Relaxed structures from a DFT study of these cases:
- the reaction Hf(NMe2)4 → C8H23HfN4* + H* (by C-H scission; Hf(NMe2)4 = tetrakis(dimethylamido)hafnium) at a full inhibitor layer of acetic acid (bound by AcOH → C2H3O2* + ½ H2; 7.4 per nm²), less one molecule per cell, on bare W(110)
- tetrakis(dimethylamido)hafnium adsorbed on a full inhibitor layer of acetic acid (bound by AcOH → C2H3O2* + ½ H2; 7.4 per nm²), less one molecule per cell, on bare W(110)
- the reaction [C2H3O2]* + Hf(NMe2)4 → NMe2* + [C2H3O2]Hf(NMe2)3* (Hf(NMe2)4 = tetrakis(dimethylamido)hafnium) at a full inhibitor layer of acetic acid (bound by AcOH → C2H3O2* + ½ H2; 7.4 per nm²), less one molecule per cell, on bare W(110)
- the reaction Hf(NMe2)4 → Hf(NMe2)3* + NMe2* (Hf(NMe2)4 = tetrakis(dimethylamido)hafnium) at a full inhibitor layer of acetic acid (bound by AcOH → C2H3O2* + ½ H2; 7.4 per nm²), less one molecule per cell, on bare W(110)
- the reaction Hf(NMe2)4 → C8H23HfN4* + H* (by C-H scission; Hf(NMe2)4 = tetrakis(dimethylamido)hafnium) at a full inhibitor layer of acetic acid (bound by AcOH → C2H3O2* + ½ H2; 7.4 per nm²) on bare W(110)
- tetrakis(dimethylamido)hafnium adsorbed on a full inhibitor layer of acetic acid (bound by AcOH → C2H3O2* + ½ H2; 7.4 per nm²) on bare W(110)
- the reaction Hf(NMe2)4 → Hf(NMe2)3* + NMe2* (Hf(NMe2)4 = tetrakis(dimethylamido)hafnium) at a full inhibitor layer of acetic acid (bound by AcOH → C2H3O2* + ½ H2; 7.4 per nm²) on bare W(110)
- the reaction [C2H3O2]* + Hf(NMe2)4 → NMe2* + [C2H3O2]Hf(NMe2)3* (Hf(NMe2)4 = tetrakis(dimethylamido)hafnium) at a full inhibitor layer of acetic acid (bound by AcOH → C2H3O2* + ½ H2; 7.4 per nm²) on bare W(110)

They can include metastable forms and reference structures, such as a clean host or a free molecule. Learned potentials proposed many of the starting structures, and made any amorphous part.

A slab (C30H57HfN4O22W84), relaxed in r2SCAN+rVV10 with the first 42 atoms held:
198
Lattice="12.9382 0 0 -5.9863 11.47 0 0 0 32.5" pbc="T T F"
W 3.862 0.273 6
W 11.586 0.819 6
W 6.373 1.365 6
W 1.159 1.912 6
W 8.883 2.458 6
W 3.669 3.004 6
W -1.545 3.55 6
W 6.179 4.096 6
W 0.965 4.643 6
W 8.69 5.189 6
W 3.476 5.735 6
W -1.738 6.281 6
W 5.986 6.827 6
W 0.772 7.374 6
W 8.497 7.92 6
W 3.283 8.466 6
W -1.931 9.012 6
W 5.793 9.558 6
W 0.579 10.104 6
W -4.635 10.651 6
W 3.09 11.197 6
W 0 0 8.235
W 7.724 0.546 8.235
W 2.51 1.092 8.235
W 10.235 1.639 8.235
W 5.021 2.185 8.235
W -0.193 2.731 8.235
W 7.531 3.277 8.235
W 2.317 3.823 8.235
W 10.042 4.37 8.235
W 4.828 4.916 8.235
W -0.386 5.462 8.235
W 7.338 6.008 8.235
W 2.124 6.554 8.235
W -3.09 7.101 8.235
W 4.635 7.647 8.235
W -0.579 8.193 8.235
W 7.145 8.739 8.235
W 1.931 9.285 8.235
W -3.283 9.832 8.235
W 4.441 10.378 8.235
W -0.772 10.924 8.235
W -1.554 3.553 10.45
W -1.927 9.011 10.449
W 3.856 0.275 10.465
W 11.585 0.814 10.457
W 6.369 1.366 10.481
W 1.159 1.917 10.459
W 8.88 2.457 10.459
W 3.673 3.013 10.47
W 6.171 4.091 10.477
W 0.974 4.64 10.464
W 8.68 5.191 10.457
W 3.483 5.731 10.471
W -1.728 6.284 10.453
W 5.977 6.823 10.473
W 0.778 7.37 10.477
W 8.5 7.92 10.453
W 3.282 8.464 10.467
W 5.795 9.564 10.472
W 0.578 10.106 10.461
W -4.628 10.653 10.46
W 3.088 11.195 10.454
W -0.215 2.734 12.632
W 10.038 4.369 12.637
W -3.094 7.121 12.648
W 7.155 8.762 12.65
W 12.923 0.024 12.658
W 7.727 0.524 12.681
W 2.528 1.081 12.669
W 10.193 1.661 12.663
W 5.024 2.181 12.693
W 7.511 3.27 12.67
W 2.293 3.83 12.692
W -0.398 5.473 12.653
W 7.36 5.981 12.659
W 2.144 6.544 12.683
W 4.669 7.655 12.675
W -0.579 8.184 12.682
W 1.97 9.259 12.66
W -3.29 9.828 12.678
W 4.44 10.405 12.675
W -0.755 10.889 12.653
W 4.81 4.928 12.782
O 12.71 0.012 14.728
O 2.525 0.822 14.746
O 10.148 1.95 14.739
O -0.122 2.843 14.703
O 7.332 3.123 14.741
O 1.952 3.634 14.74
O 9.979 4.168 14.707
O -0.426 5.677 14.721
O 7.655 6.072 14.7
O -3.259 6.985 14.703
O 6.973 8.69 14.715
O 2.054 9.023 14.73
O -3.272 10.07 14.737
O 4.647 10.675 14.748
O -0.548 10.894 14.715
O 7.505 0.256 14.764
O 5.284 2.25 14.778
O 4.815 4.992 14.752
O 2.253 6.807 14.775
O -0.617 7.898 14.761
O 4.913 7.855 14.764
C 10.006 3.063 15.323
C 0.91 3.226 15.327
C 8.663 6.525 15.309
C -0.584 6.772 15.338
C 2.267 7.939 15.347
C 5.939 8.315 15.348
C -3.342 11.179 15.34
C 0.522 11.184 15.328
C 5.641 11.206 15.325
C 6.331 2.66 15.365
C 4.849 5.078 16.05
H 3.556 3.447 16.471
H 2.788 5.012 16.472
O 5.767 5.591 16.677
C 11.527 0.113 16.767
H 11.647 1.193 16.822
C 9.854 3.11 16.809
C 0.864 3.173 16.824
C 3.687 4.482 16.779
C 8.687 6.552 16.8
C -0.716 6.692 16.825
C 2.557 8.015 16.814
C 5.943 8.467 16.835
H 0.344 9.752 16.848
C 0.576 10.815 16.776
C -3.291 11.18 16.834
C 6.43 2.573 16.856
H 2.978 8.991 17.04
H 7.247 1.9 17.114
H 9.035 3.783 17.06
H -1.406 5.886 17.071
H 9.54 5.975 17.15
H 3.248 7.226 17.103
H 8.84 7.583 17.129
H 5.096 9.075 17.142
H 3.285 0.559 17.181
H 9.656 2.124 17.219
H 1.648 2.513 17.195
H -0.103 2.805 17.152
H 7.764 6.151 17.203
H -1.07 7.633 17.242
H 6.871 8.934 17.156
H -2.868 10.246 17.199
H 1.558 11.015 17.198
H -4.305 11.294 17.225
H 4.573 11.304 17.178
H 5.501 2.205 17.285
H 10.767 3.509 17.26
H 6.659 3.556 17.268
H 1.037 4.161 17.25
H 0.247 6.427 17.266
H 5.836 7.487 17.295
H -0.189 11.355 17.333
H 1.64 7.907 17.396
H 6.341 11.131 17.351
H 3.847 4.564 17.854
H 8.829 0.784 18.661
H 6.328 5.768 19.005
H 10.078 4.879 19.132
H 11.143 1.437 19.261
H -1.171 5.056 19.632
C 8.531 0.988 19.701
H 7.491 1.326 19.677
H 5.466 3.486 19.663
H -2.269 6.454 19.672
C -2.203 5.371 19.863
H 7.737 6.412 19.872
C 6.817 5.834 19.986
H 8.563 0.024 20.234
C 10.774 1.564 20.291
N 9.385 1.975 20.319
N 7.109 4.521 20.524
C 5.916 3.707 20.643
H 6.146 6.398 20.654
H 10.926 0.603 20.807
H 11.408 2.31 20.78
H 6.143 2.748 21.128
N -2.596 5.025 21.212
Hf 8.808 3.697 21.268
H 5.147 4.201 21.257
H -0.703 5.343 22.098
H -1.788 6.74 22.143
C -1.757 5.642 22.21
N 8.461 3.232 23.217
H -2.086 5.355 23.209
H 9.714 1.548 23.272
H 7.102 4.81 23.502
C 9.033 2.104 23.922
C 7.534 3.97 24.052
H 8.257 1.404 24.268
H 6.705 3.336 24.402
H 9.598 2.423 24.809
H 8.03 4.376 24.946

A slab (C30H57HfN4O22W84), relaxed in r2SCAN+rVV10 with the first 42 atoms held:
198
Lattice="12.9382 0 0 -5.9863 11.47 0 0 0 32.5" pbc="T T F"
W 3.862 0.273 6
W 11.586 0.819 6
W 6.373 1.365 6
W 1.159 1.912 6
W 8.883 2.458 6
W 3.669 3.004 6
W -1.545 3.55 6
W 6.179 4.096 6
W 0.965 4.643 6
W 8.69 5.189 6
W 3.476 5.735 6
W -1.738 6.281 6
W 5.986 6.827 6
W 0.772 7.374 6
W 8.497 7.92 6
W 3.283 8.466 6
W -1.931 9.012 6
W 5.793 9.558 6
W 0.579 10.104 6
W -4.635 10.651 6
W 3.09 11.197 6
W 0 0 8.235
W 7.724 0.546 8.235
W 2.51 1.092 8.235
W 10.235 1.639 8.235
W 5.021 2.185 8.235
W -0.193 2.731 8.235
W 7.531 3.277 8.235
W 2.317 3.823 8.235
W 10.042 4.37 8.235
W 4.828 4.916 8.235
W -0.386 5.462 8.235
W 7.338 6.008 8.235
W 2.124 6.554 8.235
W -3.09 7.101 8.235
W 4.635 7.647 8.235
W -0.579 8.193 8.235
W 7.145 8.739 8.235
W 1.931 9.285 8.235
W -3.283 9.832 8.235
W 4.441 10.378 8.235
W -0.772 10.924 8.235
W -1.928 9.011 10.448
W 3.857 0.275 10.464
W 11.586 0.814 10.457
W 6.37 1.365 10.481
W 1.159 1.918 10.459
W 8.881 2.456 10.459
W 3.673 3.013 10.47
W -1.554 3.553 10.45
W 6.171 4.092 10.479
W 0.974 4.64 10.464
W 8.68 5.191 10.457
W 3.483 5.731 10.472
W -1.728 6.285 10.454
W 5.977 6.824 10.474
W 0.777 7.37 10.477
W 8.499 7.919 10.454
W 3.282 8.463 10.467
W 5.795 9.563 10.472
W 0.579 10.106 10.46
W -4.628 10.652 10.458
W 3.088 11.195 10.455
W -0.214 2.735 12.632
W 10.038 4.368 12.64
W -3.093 7.119 12.649
W -0.013 0.024 12.654
W 7.725 0.523 12.681
W 2.529 1.081 12.668
W 10.194 1.659 12.662
W 5.022 2.18 12.693
W 7.513 3.269 12.672
W 2.295 3.831 12.691
W -0.398 5.473 12.656
W 7.362 5.983 12.659
W 2.142 6.545 12.683
W 4.665 7.655 12.674
W -0.58 8.186 12.679
W 7.151 8.762 12.652
W 1.97 9.261 12.662
W -3.292 9.826 12.672
W 4.441 10.404 12.677
W -0.757 10.889 12.652
W 4.814 4.928 12.784
O 12.717 0.016 14.721
O 2.515 0.815 14.742
O 10.148 1.944 14.739
O -0.121 2.845 14.704
O 7.33 3.114 14.74
O 1.953 3.635 14.736
O 9.977 4.163 14.713
O -0.43 5.684 14.725
O 7.652 6.078 14.704
O -3.261 6.988 14.702
O 6.963 8.693 14.721
O 2.053 9.023 14.732
O -3.282 10.062 14.732
O -0.555 10.897 14.713
O 7.501 0.254 14.763
O 5.279 2.247 14.775
O 4.853 5.003 14.758
O 2.248 6.807 14.775
O -0.622 7.905 14.758
O 4.903 7.856 14.762
O 4.652 10.682 14.753
C 10.002 3.055 15.325
C 0.91 3.233 15.325
C 8.657 6.539 15.31
C -0.587 6.781 15.339
C 2.259 7.938 15.349
C 5.926 8.317 15.35
C -3.363 11.17 15.334
C 0.514 11.189 15.327
C 5.65 11.215 15.324
C 6.328 2.651 15.365
C 4.867 5.082 16.057
H 3.554 3.457 16.444
H 2.798 5.029 16.44
O 5.775 5.584 16.707
C 11.549 0.131 16.764
H 11.708 1.205 16.819
C 9.823 3.093 16.81
C 0.866 3.188 16.822
C 3.687 4.49 16.759
C 8.679 6.584 16.8
C -0.725 6.709 16.826
C 2.536 8.009 16.818
C 5.914 8.473 16.836
C 0.564 10.833 16.777
C -3.327 11.177 16.828
C 6.418 2.567 16.856
H 0.364 9.764 16.855
H 8.965 3.723 17.037
H 7.232 1.895 17.13
H -1.494 5.977 17.069
H 3.253 7.241 17.102
H 8.978 7.584 17.119
H 2.924 8.996 17.06
H 5.079 9.106 17.126
H 1.683 0.013 17.212
H 3.391 0.444 17.16
H 9.664 2.098 17.214
H 1.615 2.484 17.191
H -0.119 2.875 17.154
H 1.098 4.164 17.246
H 9.438 5.889 17.159
H 7.711 6.307 17.203
H -0.989 7.678 17.246
H 6.85 8.916 17.169
H -3.072 10.191 17.211
H 1.532 11.067 17.21
H 4.587 11.354 17.173
H 5.486 2.204 17.283
H 10.702 3.544 17.279
H 6.642 3.553 17.26
H 0.207 6.349 17.265
H 5.774 7.498 17.298
H 6.348 11.118 17.346
H -0.221 11.355 17.326
H 1.621 7.859 17.393
H 3.83 4.564 17.837
H 3.036 10.887 18.691
H 3.695 2.149 18.778
H 8.673 4.847 19.093
H 4.449 0.627 19.288
H 6.943 4.593 19.334
H 9.562 0.94 19.421
H 0.864 9.882 19.517
C 3.081 11.459 19.63
C 4.042 1.574 19.651
C 7.903 4.653 19.852
H 4.274 4.249 20.077
N 7.754 0.213 20.183
H 3.152 1.347 20.259
H 3.724 10.881 20.315
N 5.039 2.294 20.401
C 1.067 10.442 20.443
H 10.294 3.602 20.496
H 7.877 5.536 20.512
N 8.186 3.439 20.585
C 4.553 3.568 20.894
H 0.101 10.634 20.926
Hf 6.934 1.889 20.994
H 1.638 9.779 21.112
C 9.48 3.494 21.231
H 3.676 3.45 21.548
H 5.328 4.08 21.482
H 9.674 2.579 21.801
H 9.557 4.339 21.932
H 8.76 0.487 22.929
N 6.931 1.522 23.007
H 5.089 2.425 23.454
C 8.021 0.83 23.66
C 5.916 1.919 23.957
H 1.681 11.412 24.207
H 8.543 1.471 24.388
H 5.497 1.051 24.489
H 6.313 2.605 24.722

A slab (C30H57HfN4O22W84), relaxed in r2SCAN+rVV10 with the first 42 atoms held:
198
Lattice="12.9382 0 0 -5.9863 11.47 0 0 0 32.5" pbc="T T F"
W 3.862 0.273 6
W 11.586 0.819 6
W 6.373 1.365 6
W 1.159 1.912 6
W 8.883 2.458 6
W 3.669 3.004 6
W -1.545 3.55 6
W 6.179 4.096 6
W 0.965 4.643 6
W 8.69 5.189 6
W 3.476 5.735 6
W -1.738 6.281 6
W 5.986 6.827 6
W 0.772 7.374 6
W 8.497 7.92 6
W 3.283 8.466 6
W -1.931 9.012 6
W 5.793 9.558 6
W 0.579 10.104 6
W -4.635 10.651 6
W 3.09 11.197 6
W 0 0 8.235
W 7.724 0.546 8.235
W 2.51 1.092 8.235
W 10.235 1.639 8.235
W 5.021 2.185 8.235
W -0.193 2.731 8.235
W 7.531 3.277 8.235
W 2.317 3.823 8.235
W 10.042 4.37 8.235
W 4.828 4.916 8.235
W -0.386 5.462 8.235
W 7.338 6.008 8.235
W 2.124 6.554 8.235
W -3.09 7.101 8.235
W 4.635 7.647 8.235
W -0.579 8.193 8.235
W 7.145 8.739 8.235
W 1.931 9.285 8.235
W -3.283 9.832 8.235
W 4.441 10.378 8.235
W -0.772 10.924 8.235
W 11.587 0.816 10.449
W 8.895 2.478 10.434
W -1.55 3.55 10.443
W -1.734 6.284 10.45
W 3.871 0.261 10.5
W 6.369 1.361 10.48
W 1.169 1.911 10.455
W 3.681 3.002 10.47
W 6.174 4.098 10.474
W 0.978 4.633 10.455
W 8.68 5.197 10.457
W 3.483 5.731 10.466
W 5.972 6.826 10.471
W 0.774 7.375 10.484
W 8.495 7.919 10.461
W 3.269 8.466 10.476
W -1.925 9.013 10.471
W 5.783 9.562 10.471
W 0.562 10.093 10.481
W -4.623 10.647 10.462
W 3.078 11.196 10.461
W 12.919 0.019 12.626
W 7.75 0.555 12.557
W 10.199 1.661 12.648
W -0.199 2.719 12.628
W 7.535 3.256 12.646
W 10.045 4.369 12.639
W -0.397 5.436 12.623
W 2.536 1.087 12.681
W 5.037 2.184 12.704
W 2.305 3.811 12.679
W 7.359 5.985 12.664
W 2.133 6.544 12.662
W -3.108 7.111 12.661
W 4.64 7.664 12.672
W -0.592 8.155 12.697
W 7.119 8.748 12.652
W 1.961 9.253 12.732
W -3.31 9.832 12.684
W 4.433 10.415 12.681
W 4.815 4.933 12.764
W -0.781 10.893 12.778
H 1.026 10.725 13.646
O 12.72 0.025 14.696
O 10.145 1.935 14.746
O -0.105 2.815 14.699
O 7.4 3.047 14.709
O 1.952 3.651 14.718
O 9.995 4.159 14.717
O 4.879 5.039 14.737
O -0.43 5.531 14.683
O 7.641 6.054 14.712
O 2.198 6.705 14.749
O -3.288 6.996 14.728
O 6.92 8.685 14.732
O -3.522 10.074 14.736
O 2.392 0.832 14.762
O 5.298 2.323 14.803
O -0.622 7.738 14.767
O 4.853 7.861 14.766
O 2.023 8.926 14.842
O 4.662 10.696 14.78
O -0.849 11 14.968
C 10.013 3.052 15.327
C 0.907 3.263 15.311
C 8.63 6.534 15.328
C -0.622 6.603 15.324
C -3.697 11.177 15.334
C 5.664 11.257 15.32
C 6.357 2.719 15.359
C 2.167 7.794 15.39
C 5.874 8.324 15.351
H 7.361 0.025 15.942
C 4.846 5.167 16.03
H -2.026 8.97 16.098
H 3.039 10.714 16.164
C -0.979 10.832 16.193
H 2.778 5.027 16.32
H 3.601 3.502 16.454
C 2.125 11.093 16.618
C 11.584 0.252 16.741
C 3.671 4.557 16.715
O 5.716 5.721 16.689
H 11.966 1.268 16.765
C 6.478 2.837 16.848
C 9.852 3.088 16.816
C 0.845 3.326 16.805
C -0.869 6.453 16.797
C 8.622 6.594 16.822
C 5.829 8.53 16.832
C -1.368 9.512 16.768
C -4.054 11.137 16.786
C 2.344 7.737 16.875
H -0.442 8.943 16.855
H 1.268 0.492 17.02
H -1.093 5.41 17.005
H 5.038 9.245 17.05
H -4.527 10.184 17.013
H 10.566 0.242 17.108
O 5.265 0.294 17.054
H 6.9 3.81 17.088
H 9.128 3.853 17.08
H -1.7 7.076 17.106
H 8.863 7.614 17.132
H 3.401 7.882 17.098
H 7.185 2.072 17.185
H 9.526 2.124 17.199
H 1.605 2.677 17.234
H -0.136 3.019 17.154
H 1.048 4.337 17.154
H 9.406 5.946 17.213
H 7.654 6.291 17.206
H 6.776 8.921 17.192
H 5.521 2.725 17.347
H 10.801 3.347 17.291
H 2.064 6.764 17.268
H 5.604 7.59 17.33
H 0.003 6.75 17.381
H 1.772 8.525 17.358
H 6.221 11.111 17.391
H -3.168 11.238 17.41
H 3.766 4.699 17.79
H -1.788 9.633 17.766
N 1.899 11.097 17.875
H 3.326 1.677 17.971
H 3.657 9.958 18.231
C 2.949 10.594 18.761
C 3.27 1.997 19.011
H 2.992 3.058 19.019
Hf 5.966 0.458 19.058
H 0.67 8.964 19.073
H 7.772 2.927 19.177
H 3.476 11.438 19.208
H 2.445 1.447 19.497
H -0.854 8.235 19.571
H 2.504 10.029 19.581
N 4.536 1.786 19.679
H 9.222 2.241 19.936
C -0.083 8.964 19.863
C 8.14 2.421 20.073
N -0.648 10.283 20.056
N 7.407 1.203 20.332
H 4.471 3.637 20.701
H -2.509 9.556 20.748
H 0.393 8.587 20.781
C 4.579 2.561 20.905
H 8.044 3.133 20.907
C -1.704 10.241 21.051
H -2.132 11.233 21.193
H 5.519 2.399 21.43
H 8.913 0.371 21.575
C 7.835 0.611 21.579
H 3.755 2.282 21.582
H 1.297 11.161 21.78
H -1.325 9.884 22.02
H 7.673 1.296 22.427

A slab (C30H57HfN4O22W84), relaxed in r2SCAN+rVV10 with the first 42 atoms held:
198
Lattice="12.9382 0 0 -5.9863 11.47 0 0 0 32.5" pbc="T T F"
W 3.862 0.273 6
W 11.586 0.819 6
W 6.373 1.365 6
W 1.159 1.912 6
W 8.883 2.458 6
W 3.669 3.004 6
W -1.545 3.55 6
W 6.179 4.096 6
W 0.965 4.643 6
W 8.69 5.189 6
W 3.476 5.735 6
W -1.738 6.281 6
W 5.986 6.827 6
W 0.772 7.374 6
W 8.497 7.92 6
W 3.283 8.466 6
W -1.931 9.012 6
W 5.793 9.558 6
W 0.579 10.104 6
W -4.635 10.651 6
W 3.09 11.197 6
W 0 0 8.235
W 7.724 0.546 8.235
W 2.51 1.092 8.235
W 10.235 1.639 8.235
W 5.021 2.185 8.235
W -0.193 2.731 8.235
W 7.531 3.277 8.235
W 2.317 3.823 8.235
W 10.042 4.37 8.235
W 4.828 4.916 8.235
W -0.386 5.462 8.235
W 7.338 6.008 8.235
W 2.124 6.554 8.235
W -3.09 7.101 8.235
W 4.635 7.647 8.235
W -0.579 8.193 8.235
W 7.145 8.739 8.235
W 1.931 9.285 8.235
W -3.283 9.832 8.235
W 4.441 10.378 8.235
W -0.772 10.924 8.235
W 8.895 2.478 10.432
W -1.549 3.551 10.443
W -1.735 6.285 10.45
W 3.871 0.26 10.495
W 11.587 0.816 10.45
W 6.37 1.362 10.478
W 1.167 1.912 10.453
W 3.682 3.004 10.468
W 6.174 4.098 10.473
W 0.978 4.635 10.454
W 8.679 5.198 10.457
W 3.484 5.732 10.467
W 5.972 6.826 10.473
W 0.773 7.376 10.485
W 8.494 7.92 10.462
W 3.269 8.466 10.479
W -1.927 9.012 10.472
W 5.783 9.562 10.473
W 0.563 10.091 10.481
W -4.624 10.647 10.463
W 3.078 11.195 10.463
W 12.917 0.019 12.629
W 7.753 0.552 12.557
W 10.202 1.662 12.646
W -0.196 2.721 12.628
W 7.538 3.256 12.643
W 10.045 4.371 12.635
W -0.398 5.438 12.62
W 2.536 1.093 12.669
W 5.041 2.181 12.697
W 2.304 3.816 12.675
W 7.357 5.982 12.664
W 2.135 6.544 12.665
W -3.111 7.114 12.664
W 4.641 7.663 12.676
W -0.595 8.153 12.7
W 7.12 8.749 12.655
W 1.961 9.252 12.741
W -3.317 9.836 12.688
W 4.433 10.416 12.686
W 4.816 4.931 12.771
W -0.782 10.886 12.763
H 1.031 10.725 13.649
O 12.721 0.024 14.699
O 2.411 0.865 14.74
O 10.16 1.942 14.738
O -0.092 2.813 14.703
O 7.406 3.037 14.701
O 1.959 3.665 14.715
O 9.998 4.165 14.713
O 4.86 5.018 14.746
O -0.429 5.528 14.676
O 7.633 6.045 14.714
O -3.298 6.994 14.734
O 6.922 8.682 14.73
O 5.311 2.294 14.793
O 2.202 6.692 14.753
O -0.631 7.734 14.781
O 4.853 7.864 14.773
O -3.53 10.107 14.752
O 4.658 10.702 14.789
O 2.023 8.913 14.857
O -0.851 10.953 14.938
C 10.029 3.058 15.321
C 0.923 3.259 15.312
C 8.623 6.523 15.332
C -0.63 6.593 15.325
C -3.669 11.222 15.336
C 5.665 11.255 15.325
C 6.369 2.693 15.352
C 2.17 7.779 15.398
C 5.876 8.327 15.354
C 4.845 5.115 16.043
H -2.106 8.962 16.106
H 1.502 11.328 16.123
C -0.951 10.78 16.158
H 3.656 3.38 16.399
H 2.805 4.895 16.422
H 3.138 10.53 16.43
C 3.723 4.414 16.736
O 5.682 5.722 16.699
C 11.605 0.24 16.752
H 11.943 1.273 16.764
C 6.496 2.785 16.839
C 9.885 3.086 16.81
C 0.876 3.309 16.808
C -0.867 6.409 16.796
C 8.615 6.57 16.826
C 5.843 8.539 16.836
C -1.425 9.498 16.759
C 2.207 10.916 16.839
C -3.957 11.251 16.803
C 2.335 7.709 16.886
H -0.527 8.89 16.873
O 5.418 0.199 17.02
H 1.245 0.509 16.984
H -1.186 5.382 16.959
H 6.888 3.765 17.099
H 9.131 3.818 17.087
H 8.823 7.595 17.145
H 3.344 8.032 17.139
H 5.036 9.232 17.068
H 10.602 0.19 17.157
H 7.21 2.031 17.167
H 9.605 2.107 17.185
H 1.709 2.749 17.229
H -0.062 2.903 17.174
H 0.97 4.338 17.153
H 9.418 5.942 17.211
H 7.655 6.238 17.207
H 2.213 6.692 17.247
H -1.624 7.089 17.168
H 6.786 8.958 17.176
H -4.264 10.267 17.152
H 5.546 2.624 17.333
H 10.829 3.38 17.275
H 5.65 7.594 17.338
H 2.906 0.103 17.369
H 0.052 6.574 17.36
H 1.631 8.374 17.384
H 6.291 11.125 17.376
H -1.872 9.675 17.743
H 3.858 4.485 17.815
N 1.912 10.906 18.081
H 3.855 10.17 18.556
H -0.106 8.318 18.811
H 3.921 2.364 18.908
H 2.301 1.651 18.967
H 8.423 1.746 18.954
C 2.884 10.354 19.02
Hf 5.784 0.038 19.083
H 2.494 9.42 19.428
C 3.264 1.717 19.495
H 7.792 3.284 19.55
N 3.855 0.41 19.7
C 7.927 2.221 19.799
H -3.991 10.881 19.836
C -0.03 8.45 19.889
H 2.998 11.044 19.858
N 6.667 1.574 20.106
H 0.879 7.923 20.224
N 0 9.848 20.246
H -0.885 7.927 20.346
C -3.054 11.017 20.402
H 3.067 2.228 20.451
H -2.609 10.034 20.565
H 8.614 2.174 20.658
H 5.9 3.27 21.115
C 6.082 2.198 21.281
H -3.336 11.434 21.382
H 5.133 1.728 21.539
C 0.152 9.999 21.681
H 1.095 9.555 22.034
H 0.153 11.052 21.968
H 6.754 2.115 22.149
H -0.665 9.502 22.225

A slab (C22H33O22W84), relaxed in r2SCAN+rVV10 with the first 42 atoms held:
161
Lattice="12.9382 0 0 -5.9863 11.47 0 0 0 25" pbc="T T F"
W 3.862 0.273 6
W 11.586 0.819 6
W 6.373 1.365 6
W 1.159 1.912 6
W 8.883 2.458 6
W 3.669 3.004 6
W -1.545 3.55 6
W 6.179 4.096 6
W 0.965 4.643 6
W 8.69 5.189 6
W 3.476 5.735 6
W -1.738 6.281 6
W 5.986 6.827 6
W 0.772 7.374 6
W 8.497 7.92 6
W 3.283 8.466 6
W -1.931 9.012 6
W 5.793 9.558 6
W 0.579 10.104 6
W -4.635 10.651 6
W 3.09 11.197 6
W 0 0 8.235
W 7.724 0.546 8.235
W 2.51 1.092 8.235
W 10.235 1.639 8.235
W 5.021 2.185 8.235
W -0.193 2.731 8.235
W 7.531 3.277 8.235
W 2.317 3.823 8.235
W 10.042 4.37 8.235
W 4.828 4.916 8.235
W -0.386 5.462 8.235
W 7.338 6.008 8.235
W 2.124 6.554 8.235
W -3.09 7.101 8.235
W 4.635 7.647 8.235
W -0.579 8.193 8.235
W 7.145 8.739 8.235
W 1.931 9.285 8.235
W -3.283 9.832 8.235
W 4.441 10.378 8.235
W -0.772 10.924 8.235
W -1.928 9.013 10.448
W 3.857 0.275 10.465
W 11.586 0.814 10.457
W 6.37 1.363 10.481
W 1.158 1.918 10.459
W 8.881 2.454 10.459
W 3.672 3.012 10.468
W -1.553 3.554 10.451
W 6.171 4.091 10.476
W 0.972 4.641 10.466
W 8.68 5.191 10.456
W 3.483 5.73 10.469
W -1.729 6.286 10.457
W 5.976 6.824 10.472
W 0.777 7.371 10.475
W 8.501 7.92 10.454
W 3.281 8.463 10.47
W 5.796 9.564 10.471
W 0.58 10.106 10.463
W -4.628 10.653 10.459
W 3.089 11.193 10.456
W -0.216 2.738 12.633
W 10.036 4.369 12.638
W 7.158 8.763 12.647
W -0.014 0.025 12.658
W 7.73 0.518 12.681
W 2.527 1.084 12.668
W 10.195 1.66 12.662
W 5.024 2.177 12.688
W 7.512 3.267 12.669
W 2.291 3.83 12.69
W -0.404 5.479 12.664
W 7.358 5.979 12.653
W 2.14 6.539 12.676
W -3.1 7.122 12.653
W 4.672 7.653 12.674
W -0.58 8.191 12.675
W 1.976 9.252 12.674
W -3.289 9.83 12.678
W 4.442 10.403 12.677
W -0.752 10.89 12.657
W 4.811 4.926 12.779
O 12.712 0.02 14.729
O 2.518 0.832 14.743
O 10.147 1.947 14.739
O -0.125 2.859 14.705
O 7.331 3.114 14.738
O 1.945 3.66 14.737
O 9.97 4.164 14.708
O 4.823 4.989 14.75
O -0.463 5.711 14.749
O 7.638 6.053 14.697
O -3.282 6.978 14.711
O -0.634 7.932 14.739
O 6.986 8.693 14.709
O -3.276 10.08 14.74
O -0.544 10.895 14.722
O 7.515 0.242 14.764
O 5.284 2.238 14.77
O 2.247 6.763 14.753
O 4.926 7.862 14.76
O 2.075 8.982 14.762
O 4.651 10.681 14.75
C 10 3.059 15.323
C 0.9 3.263 15.326
C 8.644 6.5 15.313
C -0.637 6.817 15.34
C 5.949 8.327 15.343
C -3.358 11.189 15.34
C 0.53 11.175 15.331
C 5.643 11.217 15.327
C 6.33 2.647 15.359
C 2.274 7.881 15.352
C 4.852 5.055 16.05
H 3.592 3.359 16.359
H 2.834 4.916 16.59
O 5.712 5.649 16.687
C 11.528 0.136 16.767
H 11.651 1.215 16.813
C 9.835 3.104 16.809
C 0.835 3.272 16.823
C 3.746 4.352 16.773
C 8.659 6.496 16.805
C -0.87 6.833 16.817
C 2.604 7.865 16.811
C 5.955 8.507 16.827
H 0.403 9.733 16.85
C 0.594 10.804 16.778
C -3.331 11.203 16.835
C 6.421 2.56 16.851
H 3.576 7.388 16.927
H 9 3.759 17.046
H -1.706 7.498 17.028
H 7.267 1.926 17.113
H 6.86 9.03 17.125
H 5.078 9.072 17.131
H 1.666 0.011 17.205
H 3.36 0.493 17.178
H 9.656 2.113 17.215
H 1.671 2.717 17.245
H -0.101 2.833 17.153
H 0.899 4.297 17.19
H -1.078 5.831 17.186
H 9.533 5.948 17.153
H 7.745 6.056 17.188
H 8.758 7.526 17.156
H 2.632 8.871 17.22
H -3.054 10.226 17.223
H 1.568 11.04 17.201
H 4.573 11.33 17.178
H 5.507 2.152 17.272
H 10.732 3.529 17.265
H 6.6 3.554 17.263
H 0 7.231 17.338
H 5.913 7.531 17.305
H -0.192 11.313 17.335
H 1.892 7.255 17.367
H 6.342 11.155 17.351
H 3.97 4.324 17.838
